Relaxed point defects in MoZr4C5 (I4/m)

Each is one defect in a periodic cell, named by the atoms that it adds and removes. Nearby atoms may have rearranged, and its site needn't be the most stable one. Unless it was free, the lattice is the bulk crystal's, which may come from another functional.

Cu in place of one Zr atom (C40CuMo8Zr31), relaxed in r2SCAN:
80
Lattice="-7.3155 7.3155 0 7.3155 0 9.2705 14.631 14.631 18.5409" pbc="T T T"
C -1.485 4.384 2.313
Zr -5.133 8.046 2.298
Zr 1.461 2.926 4.634
C 0.724 5.188 4.625
Zr -2.919 8.772 4.632
C -2.145 6.586 4.65
Mo 0.011 7.335 4.823
Mo 3.687 3.647 6.771
C 4.38 1.534 6.938
Zr 0.75 5.131 6.945
C 2.95 5.8 6.939
C 0.014 7.334 6.948
Zr 2.211 8.098 6.972
Zr -0.691 9.527 6.972
C -1.483 11.707 6.95
Mo 0.025 7.352 9.1
C 6.531 2.126 9.26
Zr 5.861 4.354 9.266
Zr 2.955 5.836 9.254
C 5.181 6.61 9.276
C 2.14 7.984 9.269
Zr 4.353 8.809 9.293
C 0.672 12.692 9.265
Mo 7.284 7.263 9.376
Cu 1.186 9.771 9.489
C 7.315 7.32 11.46
C 8.876 2.94 11.574
Zr 8.055 5.095 11.563
Zr 5.131 6.598 11.598
C 4.387 8.834 11.604
Zr 6.594 9.527 11.585
C 5.828 11.717 11.586
C 2.929 13.117 11.598
Zr 2.197 15.353 11.587
Mo 3.634 10.973 11.749
Zr 10.247 5.871 13.901
C 9.474 8.053 13.918
C 6.609 9.461 13.909
Zr 8.791 10.254 13.883
C 3.663 10.974 13.899
Zr 5.87 11.704 13.903
C 8.055 12.496 13.91
C 5.182 13.923 13.907
Zr 4.385 16.111 13.902
Mo 7.325 14.623 13.954
C 7.319 14.632 16.113
Zr 12.453 6.592 16.218
C 8.886 10.285 16.19
Zr 8.064 12.415 16.237
C 10.248 13.11 16.25
Zr 9.501 15.359 16.222
Zr 6.581 16.839 16.234
C 5.81 19.018 16.23
C 11.698 8.848 16.251
Mo 10.923 10.973 16.465
C 10.998 11 18.399
Zr 13.201 11.736 18.55
C 12.466 13.905 18.543
C 9.489 15.37 18.541
Zr 11.694 16.113 18.534
Zr 8.799 17.576 18.528
C 8.06 19.782 18.518
C 13.897 9.501 18.553
Zr 10.238 13.163 18.557
C 10.991 18.308 18.589
Zr 15.362 12.468 20.849
Zr 13.933 16.813 20.844
C 16.153 10.252 20.857
Zr 12.466 13.923 20.853
C 14.641 14.642 20.915
C 11.7 16.144 20.857
Mo 10.977 18.289 20.886
C 10.257 20.437 20.852
C 10.985 18.293 22.996
Zr 17.574 13.163 23.171
C 16.78 15.346 23.177
C 13.904 16.79 23.178
Zr 13.171 19.018 23.171
Zr 19.745 13.899 25.496
C 16.142 17.559 25.472

Cu in place of one Mo atom (C40CuMo7Zr32), relaxed in r2SCAN:
80
Lattice="-7.3155 7.3155 0 7.3155 0 9.2705 14.631 14.631 18.5409" pbc="T T T"
C -1.506 4.388 2.316
Zr -5.093 8.044 2.311
Zr 1.497 2.947 4.633
C 0.735 5.173 4.628
C -2.14 6.583 4.627
Zr -2.935 8.807 4.638
Mo 0 7.311 4.714
C 0.001 7.311 6.654
C -1.504 11.696 6.947
C 4.39 1.506 6.964
Zr 0.719 5.108 6.974
C 2.93 5.808 6.965
Zr 2.202 8.03 6.969
Zr -0.715 9.516 6.968
Mo 3.662 3.654 7.128
C 6.574 2.227 9.276
C 3.661 3.653 9.269
Zr 5.841 4.402 9.269
Zr 2.885 5.868 9.267
C 5.182 6.596 9.267
Mo 7.332 7.323 9.298
C 2.229 8.063 9.276
Zr 4.402 8.79 9.269
Zr 1.447 10.205 9.269
C 0.713 12.504 9.267
Mo 3.665 10.979 11.405
C 7.318 7.316 11.46
C 8.829 2.939 11.579
Zr 8.035 5.127 11.579
Zr 5.128 6.598 11.575
C 4.391 8.826 11.586
Zr 6.602 9.506 11.576
C 5.809 11.7 11.569
C 2.933 13.122 11.587
Zr 2.193 15.346 11.581
Zr 10.261 5.825 13.908
C 9.464 8.048 13.899
C 6.585 9.461 13.899
Zr 8.808 10.257 13.907
C 3.662 10.975 13.906
C 10.975 10.973 13.908
Zr 5.828 11.691 13.899
C 8.053 12.483 13.9
C 5.172 13.897 13.9
Zr 4.373 16.122 13.903
Zr 12.449 6.602 16.228
C 11.698 8.82 16.219
C 8.823 10.242 16.235
Zr 8.028 12.448 16.223
C 10.248 13.122 16.215
Zr 9.499 15.341 16.221
Zr 6.605 16.812 16.226
C 5.81 19.016 16.234
C 7.317 14.631 16.269
Mo 10.973 10.972 16.397
C 13.918 9.436 18.538
C 10.976 10.972 18.539
Zr 13.19 11.745 18.534
Zr 10.225 13.149 18.538
C 12.376 13.878 18.533
C 9.432 15.338 18.537
Zr 11.749 16.069 18.536
Zr 8.799 17.54 18.538
C 8.069 19.687 18.533
Cu 14.732 14.831 18.981
Mo 10.97 18.285 20.675
Zr 15.355 12.423 20.832
Zr 12.424 13.91 20.831
C 11.699 16.142 20.844
C 10.251 20.438 20.844
C 16.144 10.246 20.857
Zr 13.906 16.852 20.852
C 14.634 14.634 21.076
Mo 14.633 14.639 23.067
Zr 17.575 13.138 23.17
C 16.781 15.367 23.175
C 13.898 16.777 23.176
Zr 13.141 19.007 23.18
Zr 19.741 13.911 25.514
C 16.14 17.561 25.486

Cu in place of one C atom (C39CuMo8Zr32), relaxed in r2SCAN:
80
Lattice="-7.3155 7.3155 0 7.3155 0 9.2705 14.631 14.631 18.5409" pbc="T T T"
C -1.509 4.4 2.314
Zr -4.979 8.088 2.322
Zr 1.449 2.925 4.632
C 0.718 5.184 4.643
C -2.145 6.586 4.647
Zr -2.917 8.773 4.654
Mo 0.003 7.317 4.817
Mo 3.661 3.659 6.753
C 4.382 1.523 6.946
Zr 0.739 5.115 6.949
C 2.939 5.796 6.946
C 0.003 7.317 6.922
Zr 2.21 8.052 6.95
Zr -0.733 9.519 6.949
C -1.52 11.695 6.942
Mo 0.003 7.317 9.016
Zr 5.848 4.388 9.244
C 6.59 2.16 9.253
Zr 2.935 5.856 9.27
C 5.169 6.591 9.255
C 2.159 8.044 9.27
Zr 4.395 8.785 9.255
Zr 1.466 10.247 9.283
C 0.725 12.487 9.271
C 8.826 2.927 11.599
Zr 8.035 5.17 11.594
Zr 5.168 6.599 11.589
C 7.319 7.317 11.583
C 4.404 8.822 11.597
Zr 6.602 9.464 11.594
C 5.812 11.707 11.599
C 2.918 13.127 11.597
Zr 2.153 15.351 11.589
Mo 3.661 10.975 11.767
Zr 10.239 5.862 13.924
C 9.467 8.049 13.917
C 6.604 9.451 13.913
Zr 8.801 10.243 13.932
C 3.661 10.975 13.905
Zr 5.873 11.709 13.902
C 8.053 12.476 13.918
C 5.174 13.915 13.915
Zr 4.388 16.108 13.902
Mo 7.319 14.633 14.165
Zr 12.431 6.582 16.223
C 11.696 8.842 16.23
C 8.844 10.255 16.232
Zr 8.054 12.426 16.225
C 10.256 13.108 16.23
Zr 9.522 15.369 16.223
Zr 6.583 16.839 16.225
C 5.793 19.011 16.232
Mo 10.976 10.975 16.308
C 7.319 14.633 16.26
C 10.976 10.975 18.415
Mo 7.319 14.633 18.369
C 13.912 9.464 18.541
Zr 10.242 13.165 18.526
C 12.478 13.907 18.541
C 9.468 15.359 18.525
Zr 11.703 16.094 18.54
Zr 8.789 17.562 18.514
C 8.047 19.79 18.523
Zr 13.171 11.703 18.553
C 10.976 18.291 18.678
Mo 10.976 18.291 20.787
C 16.147 10.234 20.855
Zr 15.405 12.296 20.862
Zr 12.301 13.861 20.863
Cu 14.634 14.632 20.858
C 11.705 16.146 20.855
Zr 13.864 16.969 20.862
C 10.248 20.435 20.855
Zr 17.564 13.157 23.172
C 16.779 15.351 23.186
C 13.9 16.789 23.188
C 10.976 18.291 23.177
Zr 13.151 19.022 23.202
Zr 19.743 13.898 25.491
C 16.157 17.57 25.483
